Relaxed structures: amorphous Ge36P7Se51S6

A learned potential made each cell by melting and quenching, and DFT then relaxed it at 0 K.

A cell of the glass, with its volume free (Ge35P6S6Se50), relaxed in r2SCAN+rVV10:
97
Lattice="13.852 0 0 0 13.852 0 0 0 13.852" pbc="T T T"
Ge 1.365 9.002 0.026
Se 8.379 10.957 0.03
Se 11.605 12.2 0.003
Se 8.388 0.978 0.125
Ge 7.055 2.981 0.43
Se 4.734 9.582 0.562
S 12.168 2.21 0.726
Se 1.526 11.287 0.677
Se 9.419 4.216 1.219
Ge 6.47 10.88 1.432
Ge 13.205 4.3 1.476
Se 9.936 7.967 1.529
Se 2.135 7.522 1.799
Ge 13.807 0.849 1.883
Ge 9.789 0.351 2.015
Ge 12.403 7.352 2.018
Se 1.488 2.984 2.146
Se 6.362 6.231 2.192
Se 5.749 12.968 2.31
Ge 8.746 6.185 2.504
Se 5.999 2.372 2.88
Se 13.117 9.615 3.042
P 7.747 13.257 3.261
Se 6.774 9.605 3.415
Ge 1.399 8.856 3.671
S 9.384 1.934 3.848
Ge 5.898 4.616 3.845
P 10.378 10.436 3.9
P 2.79 10.712 4.119
S 13.054 1.228 4.196
Ge 11.364 4.273 4.322
Se 3.612 5.03 4.337
P 7.5 1.336 4.458
Ge 0.986 2.448 4.463
Ge 8.216 11.166 4.469
Se 12.217 6.669 4.551
Se 11.263 12.312 4.75
Se 3.116 1.34 4.764
Ge 9.279 5.525 4.826
S 1.273 11.836 5.085
Ge 10.886 8.553 5.431
Se 7.347 4.402 5.689
Se 1.383 7.737 5.811
Se 0.802 4.226 6.025
Se 5.318 8.201 6.015
Ge 3.483 6.681 6.108
Se 8.9 7.506 6.133
Se 4.923 12.276 6.089
Ge 2.725 13.28 6.061
Ge 3.801 10.052 6.176
Ge 12.295 3.849 6.637
Ge 10.081 12.636 6.829
Se 8.192 11.185 6.884
Se 12.191 9.208 7.352
Se 9.367 0.957 7.525
Se 13.163 1.975 7.903
Ge 5.4 4.644 7.873
Ge 2.829 2.552 8.079
P 11 5.198 8.132
S 11.824 12.422 8.235
Se 3.177 5.747 8.259
Se 2.835 10.177 8.327
Se 2.248 13.779 8.331
Ge 11.998 7.272 8.749
Ge 11.38 0.711 8.765
Ge 4.29 12.181 8.854
Se 6.862 6.237 9.081
Se 5.25 2.516 9.315
Se 0.269 6.925 9.84
S 11.483 4.207 9.938
Se 1.758 3.015 10.317
Se 9.547 11.105 10.331
Se 10.339 7.758 10.412
Se 6.191 9.697 10.739
Se 13.387 11.53 10.821
Se 6.821 13.556 11.013
Se 10.924 0.814 11.139
Ge 3.916 3.059 11.197
Ge 6.549 5.524 11.256
Ge 11.026 5.799 11.503
Ge 11.251 12.301 11.503
Se 7.932 3.563 11.582
Se 3.421 12.304 11.596
Ge 7.624 11.395 11.661
Se 2.533 8.643 11.792
Ge 13.303 6.436 12.05
Se 4.361 5.198 12.13
Ge 4.329 10.135 12.154
Ge 13.066 2.313 12.318
P 5.229 13.393 12.62
Se 0.993 0.601 12.68
Se 7.638 7.025 12.786
Ge 9.125 5.187 12.91
Ge 0.007 12.341 13.037
Se 4.518 1.616 13.116
Se 0.784 4.865 13.229
Se 12.98 8.551 13.198

A cell of the glass, with its volume free (Ge36P8S6Se51), relaxed in r2SCAN+rVV10:
101
Lattice="14.1236 0 0 0 14.1236 0 0 0 14.1236" pbc="T T T"
Se 3.228 9.925 0.029
Se 13.541 5.07 0.22
Ge 7.173 7.922 0.381
Ge 9.615 10.566 0.548
Se 12.75 12.753 0.762
Se 11.156 2.069 1.019
Se 13.046 8.886 1
Se 5.392 13.381 0.99
Ge 6.946 4.804 1.083
Se 7.038 10.145 1.285
Ge 0.878 12.328 1.354
S 3.254 2.856 1.627
Ge 13.181 6.634 1.976
P 2.655 9.004 2.013
Ge 1.401 1.621 2.098
S 6.82 2.881 2.167
Ge 0.564 10.033 2.247
Se 6.386 6.725 2.3
Se 10.429 11.783 2.636
S 11.301 6.187 3.038
S 1.606 13.699 3
Ge 6.693 13.703 2.985
P 8.705 0.633 3.243
Ge 4.827 2.69 3.194
Se 14.056 3.065 3.277
Se 0.971 6.567 3.366
Se 3.714 10.453 3.449
Se 8.778 8.659 3.813
Ge 11.252 8.326 3.984
Ge 9.004 10.948 4.241
Se 4.891 0.604 4.26
Se 12.143 13.928 4.345
Se 6.679 11.715 4.482
Se 0.003 10.23 4.606
Se 8.805 4.603 4.738
Se 4.392 4.4 4.827
Ge 13.348 1.712 5.085
P 8.429 0.849 5.318
Ge 2.319 10.066 5.324
Ge 0.058 7.627 5.41
Se 6.646 7.516 6.073
Ge 10.514 14.04 6.069
Se 11.764 3.147 6.305
Ge 8.764 6.387 6.306
Se 2.438 7.973 6.303
Se 1.063 1.208 6.389
Se 10.764 7.599 6.418
P 5.832 3.775 6.452
Se 9.778 11.68 6.455
Ge 8.452 3.028 6.588
Se 2.823 12.027 6.589
Ge 7.353 12.993 6.629
Ge 0.248 13.206 7.431
Se 4.674 0.303 7.694
Ge 6.167 5.837 7.665
Ge 4.695 2.662 8.137
Se 11.656 0.127 8.244
Se 13.595 6.284 8.343
P 12.389 2.341 8.364
Se 5.533 10.401 8.385
Se 8.368 5.581 8.541
Se 12.211 9.734 8.81
Ge 3.337 11.233 8.828
Se 2.564 3.427 8.898
Ge 11.363 7.26 8.94
Se 1.757 9.505 9.231
S 1.165 0.135 9.331
Se 4.693 6.731 9.27
S 10.85 3.304 9.507
Se 6.521 2.603 9.691
Ge 5.712 0.377 9.857
Se 7.775 13.304 9.938
Ge 10.387 11.216 9.979
Se 8.624 9.464 10.186
Ge 6.936 11.055 10.195
Ge 3.459 5.051 10.398
Ge 2.511 12.934 10.443
Ge 14.059 5.934 10.612
Ge 13.027 9.462 11.066
Se 0.079 3.634 11.169
Ge 11.929 3.04 11.511
Se 2.027 6.616 11.49
P 1.229 9.766 11.467
Se 4.065 0.264 11.556
Se 12.03 0.667 11.717
Se 12.396 7.214 11.767
Se 8.287 4.407 11.95
Se 5.444 10.924 12.031
P 1.097 11.92 12.024
Se 11.597 10.922 12.166
Se 4.325 3.842 12.271
Se 5.838 7.459 12.588
Ge 6.191 5.11 12.876
Se 8.871 12.639 13.364
Ge 11.417 4.032 13.839
Ge 6.717 11.915 13.782
P 2.487 12.108 13.767
Se 0.92 1.481 13.892
Ge 12.776 0.787 13.956
Se 9.471 7.517 14.041
Ge 9.19 5.13 14.057

A cell of the glass, with its volume free (Ge36P6S6Se50), relaxed in r2SCAN+rVV10:
98
Lattice="14.016 0 0 0 14.016 0 0 0 14.016" pbc="T T T"
Se 2.014 0.067 0.135
Ge 0.075 3.533 0.138
Se 11.755 3.931 0.138
Se 4.539 2.844 0.285
S 1.304 8.987 0.566
S 4.553 9.639 0.692
Ge 11.735 6.18 0.849
Ge 6.763 9.457 1.037
Se 11.542 10.385 0.958
Ge 1.171 6.834 1.113
Se 13.026 13.773 1.232
Se 9.461 6.358 1.551
Ge 6.169 12.959 1.707
Se 7.925 11.402 1.767
Se 3.281 6.103 1.941
Se 0.714 3.207 2.421
Ge 4.268 8.195 2.449
Se 13.274 6.716 2.576
Ge 12.334 11.913 2.647
Se 6.714 0.912 2.881
Ge 13.174 1.473 2.871
Se 6.617 7.922 2.858
Se 4.209 12.382 3.002
Se 11.04 2.18 3.496
Se 10.419 12.582 3.756
Se 3.223 1.854 4.014
Se 13.964 11.02 4.046
Se 2.842 8.974 4.109
Ge 4.931 0.234 4.395
Se 7.486 4.695 4.675
Se 0.002 0.311 4.837
Ge 4.569 10.477 4.938
Ge 11.311 0.451 5.326
Ge 12.428 4.609 5.274
P 5.915 6.042 5.588
Se 7.539 11.797 5.583
P 4.377 4.486 5.673
Ge 1.574 1.96 5.764
Ge 12.874 9.624 5.98
Se 2.909 12.026 6.075
P 0.911 4.194 6.16
S 8.274 1.166 6.376
Se 10.761 10.994 6.434
Ge 6.445 13.76 6.358
Ge 7.42 3.215 6.572
P 2.674 5.516 6.65
Se 8.659 8.352 6.566
Se 12.127 6.66 6.706
Se 11.981 2.879 7.046
Se 5.174 2.971 7.231
Ge 7.35 10.189 7.371
Ge 7.284 6.624 7.469
Se 2.534 1.084 7.732
Se 5.085 9.542 7.832
Ge 12.782 13.008 7.919
Se 8.764 4.717 8.089
Se 0.086 10.765 8.089
Ge 4.045 11.774 8.113
Ge 13.784 3.968 8.244
Se 5.693 13.443 8.564
Ge 10.374 10.76 8.755
Se 2.918 5.299 8.864
Ge 12.29 5.915 9.012
Ge 2.569 7.806 9.081
Ge 1.021 2.082 9.317
Se 8.124 10.806 9.487
S 11.035 12.775 9.511
Se 6.353 7.015 9.603
Se 0.165 13.913 9.916
Se 0.217 7.312 10.029
S 11.145 9.098 10.039
Ge 13.336 9.491 9.967
Se 2.969 11.372 10.123
Se 7.718 1.678 10.211
Ge 7.649 5.153 10.324
P 6.273 3.282 10.752
Ge 4.871 9.85 10.814
Se 3.826 1.096 10.945
Se 11.353 2.228 11.055
P 2.22 2.677 11.266
Se 3.488 7.948 11.35
Se 9.615 5.776 11.556
Ge 12.745 0.414 11.824
Se 0.112 10.702 11.868
Ge 9.317 1.466 12.028
Ge 11.297 12.285 12.01
S 9.368 13.379 12.657
Ge 0.732 1.571 12.801
Se 12.147 7.457 12.892
Ge 6.463 3.501 13.091
Se 8.047 8.975 13.1
Se 1.222 5.381 13.236
Ge 4.091 0.757 13.279
Se 6.184 5.856 13.376
Ge 8.41 6.654 13.42
Se 5.796 13.145 13.39
Ge 13.288 9.376 13.708
Se 8.479 2.64 13.941

A cell of the glass, with its volume free (Ge36P8S6Se52), relaxed in r2SCAN+rVV10:
102
Lattice="14.1287 0 0 0 14.1287 0 0 0 14.1287" pbc="T T T"
Ge 4.899 3.21 0.039
Se 11.219 11.853 0.225
Se 0.462 6.063 0.255
P 4.65 11.793 0.251
Se 10.567 1.554 0.414
Ge 13.2 7.977 0.579
Ge 6.314 9.015 0.606
Se 1.429 12.072 0.623
Se 2.67 3.078 0.79
Se 2.978 8.732 0.779
Ge 6.187 6.581 0.929
S 11.014 7.572 0.892
Se 6.726 2.041 1.02
Se 8.385 5.713 1.139
Ge 10.02 13.499 1.225
Se 7.76 13.096 1.788
Ge 3.062 10.919 2.063
Ge 7.678 3.819 2.336
Ge 11.129 1.988 2.662
Se 0.695 0.446 2.751
Se 13.697 8.662 2.772
P 5.02 6.383 2.917
Se 6.383 9.786 2.878
Ge 11.326 8.352 2.979
Ge 2.694 2.349 3.134
Se 10.2 10.41 3.393
Ge 12.423 11.859 3.391
Se 5.681 4.327 3.597
Se 10.688 13.866 3.574
Ge 13.4 2.206 3.701
Se 0.684 4.125 3.693
Se 4.208 13.618 3.742
Se 9.495 3.294 3.824
Ge 6.488 7.74 4.282
Ge 1.957 13.309 4.503
Se 1.556 10.964 4.557
Se 10.385 7.065 4.687
Se 7.384 0.509 5.416
Ge 9.148 9.091 5.414
Se 4.467 8.719 5.585
Se 12.501 12.246 5.837
Ge 5.056 0.28 5.874
Se 12.67 2.093 5.895
Se 13.746 8.71 6.011
Se 4.289 2.501 6.204
Ge 0.261 3.881 6.274
P 0.099 10.945 6.466
Se 7.405 4.491 6.634
Se 1.498 13.873 6.7
Ge 2.021 2.077 6.929
Ge 6.462 11.174 7.187
P 4.428 7.543 7.426
Ge 8.143 0.345 7.665
Se 2.564 6.278 7.674
S 10.411 9.467 7.74
Se 4.831 12.983 7.709
Ge 12.308 8.266 7.838
Se 9.923 1.86 7.923
Se 11.623 5.976 7.908
Ge 6.327 6.142 7.965
S 2.496 10.376 8.411
Ge 11.104 11.681 8.471
Se 8.549 12.322 8.511
Ge 8.214 3.378 8.602
S 7.827 7.358 8.944
Se 6.502 1.584 9.054
Se 12.926 2.972 9.104
Ge 4.214 9.233 9.128
P 13.404 5.201 9.153
Se 2.613 1.994 9.281
S 6.054 10.374 9.392
Se 0.068 12.819 9.476
S 13.603 8.814 9.595
Se 5.299 4.845 9.784
Ge 3.179 6.025 10.005
Ge 1.532 0.242 10.471
P 8.759 4.572 10.501
Ge 1.549 10.989 10.508
Ge 7.124 6.323 11.014
Se 10.785 10.994 11.013
Se 3.716 8.039 11.145
Se 11.108 0.353 11.214
Se 3.268 12.902 11.183
Ge 12.187 9.121 11.326
Ge 12.672 2.089 11.355
Se 1.749 4.697 11.372
Ge 12.752 5.697 11.387
Ge 6.888 1.42 11.547
Se 10.881 7.188 11.597
Se 7.514 13.251 11.846
Se 8.692 2.919 12.012
Se 4.655 1.993 12.111
P 0.68 6.582 12.183
Ge 12.523 12.651 12.189
Se 0.559 1.321 12.39
Se 12.01 3.895 12.743
Se 13.728 9.646 13.074
Se 5.083 5.421 13.308
P 4.448 9.771 13.528
Se 8.061 10.076 13.489
Ge 3.107 13.549 13.713
Ge 6.942 12.144 13.909

A cell of the glass, with its volume free (Ge36P6S6Se50), relaxed in r2SCAN+rVV10:
98
Lattice="14.0364 0 0 0 14.0364 0 0 0 14.0364" pbc="T T T"
Ge 9.516 6.037 0.166
Se 9.458 8.394 0.259
Ge 7.697 3.178 0.368
Se 1.884 4.736 0.545
Se 6.102 9.286 0.67
Se 13.288 8.728 0.78
Se 6.953 12.918 0.846
Se 5.466 2.546 1.008
Se 11.35 4.757 1.043
Se 13.275 1.262 1.095
Ge 3.955 10.031 1.201
Se 7.547 5.424 1.319
Ge 3.842 6.187 1.392
Se 2.454 8.259 1.456
Se 0.8 11.894 1.672
Ge 2.66 13.343 2.036
Se 11.149 11.785 2.166
Ge 12.962 13.234 2.265
Ge 12.718 10.008 2.985
Se 3.937 11.525 3.144
Ge 0.251 1.633 3.217
Se 2.62 1.31 3.317
Se 9.477 1.842 3.276
Ge 6.521 11.837 3.276
Se 5.776 7.622 3.61
Se 13.575 3.765 4.006
Se 6.009 0.071 4.3
Se 10.902 8.808 4.274
Se 13.201 14.034 4.506
Ge 8.225 0.465 4.802
S 6.309 4.028 4.832
Ge 10.174 3.082 5.207
Se 2.942 5.407 5.196
Ge 5.211 5.987 5.19
Ge 7.49 8.531 5.217
Se 9.328 12.459 5.38
Se 9.881 5.447 5.479
Se 13.741 6.752 5.527
Se 0.115 10.609 5.552
Se 5.907 10.487 5.716
P 12.506 2.97 5.847
Ge 12.553 8.864 5.922
Ge 12.077 5.247 6.471
Se 8.613 1.887 6.769
Ge 7.633 11.598 6.845
Se 3.142 12.686 6.861
Ge 6.683 3.54 6.987
Se 6.262 7.158 7.037
Ge 1.656 5.945 7.296
Ge 13.411 11.195 7.791
Se 12.255 13.327 7.785
Se 4.891 2.139 7.855
Se 2.41 8.21 7.979
Se 8.705 9.916 8.131
Se 12.005 9.319 8.166
S 6.875 13.234 8.186
Se 0.53 2.715 8.515
Ge 7.493 5.493 8.487
Ge 4.813 12.451 8.534
Se 12.194 5.833 8.772
Ge 1.877 13.044 8.871
Ge 13.966 0.459 9
Se 5.031 5.3 9.253
Se 4.926 10.214 9.345
Se 10.781 2.497 9.394
S 0.826 11.158 9.467
Ge 12.746 3.72 9.696
Ge 7.191 10.08 9.992
Ge 5.11 3.021 10.075
P 9.791 13.16 10.157
Ge 2.597 7.808 10.296
Se 3.737 13.614 10.31
Se 1.745 5.587 10.612
P 10.462 11.129 10.811
Ge 4.973 7.149 10.905
Ge 11.259 0.745 10.969
Se 7.224 7.892 11.023
Se 7.197 2.56 11.062
S 13.438 0.336 11.176
Ge 6.365 0.233 11.38
Se 12.167 7.909 11.41
Se 3.318 2.502 11.582
S 1.748 9.061 11.838
P 8.353 11.107 11.79
P 8.492 13.287 11.945
Se 13.26 4.057 11.978
S 9.536 5.135 12.119
Ge 2.95 4.677 12.508
Ge 0.25 7.322 12.706
Ge 11.105 3.757 12.94
Se 5.004 5.841 12.938
Se 11.397 11.444 12.875
Se 10.362 1.478 13.059
Ge 6.21 11.226 13.196
Ge 11.544 9.078 13.309
Se 3.391 11.532 13.319
Ge 5.543 0.514 13.786
P 3.296 13.733 13.894

A cell of the glass, with its volume free (Ge36P8S6Se52), relaxed in r2SCAN+rVV10:
102
Lattice="14.1849 0 0 0 14.1849 0 0 0 14.1849" pbc="T T T"
Se 10.089 4.159 0.205
Se 12.207 10.903 0.231
Se 13.753 1.526 0.597
Se 5.719 11.528 0.588
Ge 3.252 6.88 0.779
P 13.748 3.759 0.988
Ge 4.207 4.656 1.107
Se 11.569 7.442 1.077
Se 6.559 4.964 1.306
Se 7.148 1.408 1.375
Se 2.948 0.355 1.559
Se 10.87 0.255 1.84
Ge 2.135 12.319 1.902
Ge 12.386 9.411 2.102
Ge 8.63 0.031 2.6
Ge 0.733 1.058 2.737
Se 0.046 12.786 2.824
Se 3.326 8.008 2.855
S 0.215 9.431 3.014
Se 3.288 3.993 3.14
Se 7.789 12.098 3.054
Se 11.278 3.795 3.249
Se 8.231 7.322 3.341
Ge 0.795 7.199 3.395
Se 3.795 11.529 3.405
Ge 6.405 5.754 3.644
Se 10.73 10.175 3.628
Ge 4.329 14.02 3.717
Ge 11.098 1.54 3.815
S 12.289 6.867 4.316
Ge 3.99 6.042 4.459
Se 8.857 1.229 4.784
Se 0.243 3.908 5.21
Ge 12.224 4.779 5.184
Ge 10.968 8.464 5.244
Se 6.261 10.044 5.206
Ge 7.379 12.046 5.41
Se 7.178 4.24 5.464
P 8.751 7.619 5.501
Ge 1.931 11.696 5.535
Se 12.311 0.535 5.592
Se 2.473 0.052 5.667
Se 1.38 7.633 5.973
Se 6.34 14.027 6.282
P 9.463 11.711 6.431
Ge 10.16 13.958 6.368
Ge 8.839 5.512 6.525
Ge 1.336 5.353 6.774
Se 5.084 7.765 6.906
S 11.967 9.436 6.971
Se 10.956 4.526 7.127
Se 3.424 4.283 7.186
Ge 7.269 8.922 7.238
Ge 4.161 13.584 7.289
Se 3.643 11.297 7.44
Ge 13.472 7.847 7.649
Ge 0.799 11.702 8.044
Se 12.535 12.609 8.29
Ge 4.612 5.997 8.405
Se 9.557 0.422 8.586
Se 8.488 6.305 8.748
Ge 8.906 12.287 8.664
Se 0.187 5.342 8.86
Se 6.559 11.928 8.946
Se 4.181 0.937 9.043
Se 13.558 2.108 8.962
Se 7.492 2.872 8.967
Se 0.569 9.418 9.115
Ge 6.617 4.934 9.458
Ge 6.533 0.709 9.871
P 1.034 3.402 9.896
Ge 13.62 14.104 9.903
Se 1.465 12.927 10.069
Se 3.212 6.842 10.203
Se 9.761 10.779 10.256
Se 6.9 8.514 10.526
Ge 12.04 11.589 10.503
Se 10.814 4.093 10.903
Ge 6.395 10.768 11.024
S 4.157 10.976 11.256
Se 11.717 8.246 11.445
Ge 13.676 9.843 11.431
P 14.085 4.431 11.526
Ge 5.163 7.22 11.479
Se 12.163 13.7 11.71
Se 6.397 5.239 11.821
P 12.488 3.055 12.134
Se 5.669 0.746 12.257
S 9.465 1.465 12.31
P 9.176 3.555 12.381
Ge 7.536 11.139 13.234
Ge 7.694 0.584 13.371
Se 3.288 3.478 13.416
Ge 4.049 10.591 13.426
Ge 1.122 4.478 13.538
Ge 10.999 9.01 13.55
S 8.91 12.847 13.579
P 12.269 4.58 13.723
Se 4.908 8.202 13.697
Se 1.173 6.89 13.898
Se 8.627 9.145 13.983
Se 1.847 10.929 14.123
